Relaxed structures: Pm-3m NdZn(111) on Fm-3m K2O(111)

3 cells of NdZn(111) on 4 of K2O(111), with [11-2] along [10-1]; the film is strained by +0.1% and +0.1% in the plane and +0.1% along its normal. The learned potential PET-MAD placed the film on the substrate, for up to three pairs of terminations. DFT then relaxed up to 6 Å on each side of the interface, with the rest of the substrate held and the rest of the film rigid, and the same atoms of each slab alone.

The interface (40 K, 18 Nd, 20 O and 18 Zn atoms), relaxed in r2SCAN+rVV10:
96
Lattice="8.9541 0 0 -4.477 7.7545 0 0 0 44.8" pbc="T T F"
K 2.24 1.284 6.737
K 6.717 1.284 6.737
K 0.002 5.161 6.737
K 4.479 5.161 6.737
O 0 2.579 7.784
O 4.478 2.579 7.784
O -2.238 6.456 7.784
O 2.239 6.456 7.784
K -2.235 3.873 8.691
K 2.242 3.873 8.691
K -4.474 7.75 8.691
K 0.003 7.75 8.691
K -0.002 2.581 10.516
K 4.475 2.581 10.516
K -2.241 6.459 10.516
K 2.236 6.459 10.516
O -2.236 3.875 11.43
O 2.241 3.875 11.43
O -4.474 7.752 11.43
O 0.003 7.752 11.43
K 2.239 1.292 12.326
K 6.716 1.292 12.326
K 0 5.17 12.326
K 4.477 5.17 12.326
K 0 0 14.153
K 4.477 0 14.153
K -2.239 3.877 14.153
K 2.239 3.877 14.153
O 2.239 1.292 15.067
O 6.716 1.292 15.067
O 0 5.17 15.067
O 4.477 5.17 15.067
K 0 2.585 15.981
K 4.477 2.585 15.981
K -2.239 6.462 15.981
K 2.239 6.462 15.981
K 2.239 1.292 17.809
K 6.716 1.292 17.809
K 0 5.17 17.809
K 4.477 5.17 17.809
O -2.309 6.476 18.686
O 2.277 6.489 18.653
O 4.509 2.487 18.799
O 0.033 2.66 18.81
K -0.025 0.116 19.583
K -0.017 7.563 19.609
K 2.397 3.934 19.706
K 6.691 3.901 19.67
K 4.618 2.193 21.621
K 0.11 3.402 21.554
K 4.739 5.498 21.821
O 2.628 3.768 22.411
O 6.58 3.758 22.393
K 2.043 6.028 23.692
K 2.091 1.461 23.825
K 7.187 1.745 23.95
K -1.643 5.745 23.925
O 4.678 0.811 24.266
K 4.479 3.716 24.33
O 4.732 6.597 24.252
Nd 4.732 0.731 26.407
Nd 4.699 6.685 26.392
Nd 0.444 3.796 26.847
Zn 6.305 3.77 27.409
Zn 1.877 1.239 27.668
Zn 1.908 6.282 27.794
Nd 7.767 1.289 28.745
Nd 3.463 3.689 28.698
Nd -1.255 6.214 28.773
Zn 4.732 6.36 29.722
Zn 4.795 1.073 29.76
Zn 0.466 3.754 29.802
Nd 1.836 1.15 30.847
Nd 6.319 3.743 30.873
Nd 1.85 6.32 30.895
Zn 7.804 1.138 31.819
Zn 3.327 3.723 31.819
Zn -1.15 6.307 31.819
Nd 4.819 1.138 32.874
Nd 0.342 3.723 32.874
Nd 4.819 6.307 32.874
Zn 1.838 1.137 34.076
Zn 6.315 3.722 34.076
Zn 1.838 6.307 34.076
Nd 7.807 1.132 34.982
Nd 3.33 3.717 34.982
Nd -1.147 6.301 34.982
Zn 4.823 1.126 36.302
Zn 0.345 3.711 36.302
Zn 4.822 6.295 36.302
Nd 1.837 1.123 37.406
Nd 6.314 3.708 37.406
Nd 1.837 6.293 37.406
Zn 7.805 1.124 37.902
Zn 3.328 3.708 37.902
Zn -1.149 6.293 37.902

The strained slab of Pm-3m NdZn(111) alone (18 Nd and 18 Zn atoms), relaxed in r2SCAN+rVV10:
36
Lattice="8.9541 0 0 -4.477 7.7545 0 0 0 25.6" pbc="T T F"
Nd 4.878 1.171 7.322
Nd 0.398 3.76 7.321
Nd 4.878 6.347 7.322
Zn 1.905 1.197 8.236
Zn 6.382 3.782 8.238
Zn 1.906 6.367 8.241
Nd 7.861 1.172 9.366
Nd 3.385 3.757 9.376
Nd -1.094 6.341 9.365
Zn 4.871 1.159 10.35
Zn 0.393 3.746 10.349
Zn 4.87 6.331 10.35
Nd 1.89 1.168 11.465
Nd 6.37 3.754 11.465
Nd 1.89 6.34 11.466
Zn 7.856 1.16 12.435
Zn 3.379 3.745 12.435
Zn -1.098 6.33 12.435
Nd 4.871 1.16 13.49
Nd 0.394 3.745 13.49
Nd 4.871 6.33 13.49
Zn 1.89 1.16 14.693
Zn 6.367 3.745 14.693
Zn 1.89 6.33 14.693
Nd 7.859 1.154 15.598
Nd 3.381 3.739 15.598
Nd -1.096 6.324 15.598
Zn 4.875 1.149 16.918
Zn 0.397 3.733 16.918
Zn 4.874 6.318 16.918
Nd 1.889 1.146 18.023
Nd 6.366 3.731 18.023
Nd 1.889 6.315 18.023
Zn 7.857 1.146 18.518
Zn 3.38 3.731 18.518
Zn -1.097 6.316 18.518

The interface (40 K, 18 Nd, 20 O and 18 Zn atoms), relaxed in r2SCAN+rVV10:
96
Lattice="8.9541 0 0 -4.477 7.7545 0 0 0 44.8" pbc="T T F"
K 2.24 1.284 6.914
K 6.717 1.284 6.914
K 0.002 5.161 6.914
K 4.479 5.161 6.914
O 0 2.579 7.96
O 4.478 2.579 7.96
O -2.238 6.456 7.96
O 2.239 6.456 7.96
K -2.235 3.873 8.867
K 2.242 3.873 8.867
K -4.474 7.75 8.867
K 0.003 7.75 8.867
K -0.002 2.581 10.692
K 4.475 2.581 10.692
K -2.241 6.459 10.692
K 2.236 6.459 10.692
O -2.236 3.875 11.606
O 2.241 3.875 11.606
O -4.474 7.752 11.606
O 0.003 7.752 11.606
K 2.239 1.292 12.502
K 6.716 1.292 12.502
K 0 5.17 12.502
K 4.477 5.17 12.502
K 0 0 14.33
K 4.477 0 14.33
K -2.239 3.877 14.33
K 2.239 3.877 14.33
O 2.239 1.292 15.244
O 6.716 1.292 15.244
O 0 5.17 15.244
O 4.477 5.17 15.244
K 0 2.585 16.158
K 4.477 2.585 16.158
K -2.239 6.462 16.158
K 2.239 6.462 16.158
K 2.239 1.292 17.985
K 6.716 1.292 17.985
K 0 5.17 17.985
K 4.477 5.17 17.985
O -0.001 2.585 18.917
O 4.479 2.603 18.885
O -2.255 6.455 18.885
O 2.252 6.452 18.884
K -0.005 0.014 19.803
K 4.476 0.001 19.759
K -2.225 3.876 19.805
K 2.228 3.869 19.803
K 4.481 2.637 21.63
K -2.286 6.446 21.633
K 2.277 6.438 21.629
K -0.001 2.586 21.73
O 4.477 0.004 22.361
O -2.234 3.913 22.547
O 2.259 3.861 22.541
O 4.446 7.748 22.543
K 2.3 1.238 23.449
K 6.635 1.276 23.448
K 0.023 5.252 23.446
K 4.467 5.173 23.705
Zn 5.602 2.154 26.456
Zn 1.25 5.726 26.463
Zn -2.454 7.73 26.472
Nd 7.876 0.056 27.06
Nd 2.699 2.974 27.066
Nd -1.71 4.783 27.056
Zn 4.446 0.025 27.554
Zn 4.445 5.193 28.27
Zn -0.035 2.595 28.359
Nd 5.824 2.456 29.276
Nd 1.36 5.372 29.279
Nd -2.807 7.748 29.284
Zn 7.61 0.021 30.237
Zn 2.837 2.747 30.241
Zn -1.608 5.023 30.259
Nd 4.435 0.013 31.359
Nd -0.042 2.597 31.359
Nd 4.435 5.182 31.359
Zn 1.451 0.013 32.414
Zn 5.928 2.597 32.414
Zn 1.451 5.182 32.414
Nd 7.417 0.009 33.513
Nd 2.94 2.594 33.513
Nd -1.537 5.178 33.513
Zn 4.438 0.012 34.652
Zn -0.039 2.596 34.652
Zn 4.438 5.181 34.652
Nd 1.454 0.005 35.667
Nd 5.931 2.59 35.667
Nd 1.454 5.175 35.667
Zn 7.426 0.001 36.793
Zn 2.949 2.586 36.793
Zn -1.528 5.171 36.793
Nd -0.035 2.579 37.743
Nd 4.442 5.163 37.743
Nd -0.035 7.748 37.743

The strained slab of Pm-3m NdZn(111) alone (18 Nd and 18 Zn atoms), relaxed in r2SCAN+rVV10:
36
Lattice="8.9541 0 0 -4.477 7.7545 0 0 0 25.6" pbc="T T F"
Zn 1.981 0.061 7.179
Zn 5.688 2.188 7.166
Zn 1.224 5.669 7.18
Nd -1.716 4.87 7.849
Nd 7.826 0.04 7.857
Nd 2.758 2.964 7.859
Zn 4.449 0.041 8.309
Zn -0.033 2.614 9.085
Zn 4.441 5.202 9.082
Nd 1.672 0.023 10.021
Nd 5.85 2.47 10.017
Nd 1.346 5.381 10.021
Zn 7.59 0.021 10.998
Zn 2.861 2.749 11.001
Zn -1.61 5.056 11.032
Nd 4.441 0.029 12.122
Nd -0.036 2.614 12.122
Nd 4.441 5.199 12.122
Zn 1.457 0.029 13.176
Zn 5.934 2.614 13.176
Zn 1.457 5.199 13.176
Nd 7.423 0.025 14.275
Nd 2.946 2.61 14.275
Nd -1.532 5.194 14.275
Zn 4.444 0.028 15.414
Zn -0.033 2.613 15.414
Zn 4.444 5.197 15.414
Nd 1.46 0.022 16.43
Nd 5.937 2.606 16.43
Nd 1.46 5.191 16.43
Zn 7.432 0.017 17.555
Zn 2.955 2.602 17.555
Zn -1.522 5.187 17.555
Nd 4.448 0.01 18.505
Nd -0.029 2.595 18.505
Nd 4.448 5.18 18.505
